Relaxed crystal structures

Sc2N (Fd-3m), relaxed in r2SCAN:
{"group": "Fd-3m", "origin": 2, "cell": {"a": 9.138}, "sites": [["Sc", "32e", 0.2434, 0.2434, 0.2434], ["N", "16c", 0, 0, 0]]}
